Relaxed structures: Li3Bi

In Li3Bi, a fraction x of the Bi atoms was replaced by Sb. Every composition used one cell of 16 atoms with 4 of these sites, and the atoms and the lattice relaxed.

Li3Bi (Cmcm), relaxed in PBEsol (VASP):
{"group": "Cmcm", "cell": {"a": 4.743, "b": 8.212, "c": 8.428}, "sites": [["Bi", "4c", 0, 0.3334, 0.25], ["Li", "4c", 0, 0, 0.75], ["Li", "8f", 0, "1/3", 0.5877]]}

Li12Bi3Sb (Imm2), relaxed in r2SCAN (VASP):
{"group": "Imm2", "cell": {"a": 4.74, "b": 16.869, "c": 8.215}, "sites": [["Bi", "2a", 0, 0, 0.6673], ["Bi", "4d", 0, 0.2496, 0.3337], ["Li", "2a", 0, 0, 0.0031], ["Li", "2b", 0, 0.5, 0.9972], ["Li", "4d", 0, 0.0804, 0.3314], ["Li", "4d", 0, 0.1687, 0.6666], ["Li", "4d", 0, 0.2501, 0.0006], ["Li", "4d", 0, 0.3324, 0.6666], ["Li", "4d", 0, 0.4189, 0.3343], ["Sb", "2b", 0, 0.5, 0.6661]]}

Li12BiSb3 (Imm2), relaxed in r2SCAN (VASP):
{"group": "Imm2", "cell": {"a": 4.693, "b": 16.727, "c": 8.135}, "sites": [["Bi", "2b", 0, 0.5, 0.6668], ["Li", "2a", 0, 0, 0.9973], ["Li", "2b", 0, 0.5, 0.0018], ["Li", "4d", 0, 0.0819, 0.3344], ["Li", "4d", 0, 0.168, 0.668], ["Li", "4d", 0, 0.2501, 0.001], ["Li", "4d", 0, 0.3292, 0.6655], ["Li", "4d", 0, 0.4182, 0.3312], ["Sb", "2a", 0, 0, 0.666], ["Sb", "4d", 0, 0.2503, 0.334]]}

Li3Sb (P63/mmc), relaxed in PBEsol (VASP):
{"group": "P6_3/mmc", "cell": {"a": 4.643, "c": 8.258}, "sites": [["Li", "2b", 0, 0, 0.25], ["Li", "4f", "1/3", "2/3", 0.0877], ["Sb", "2d", "1/3", "2/3", 0.75]]}
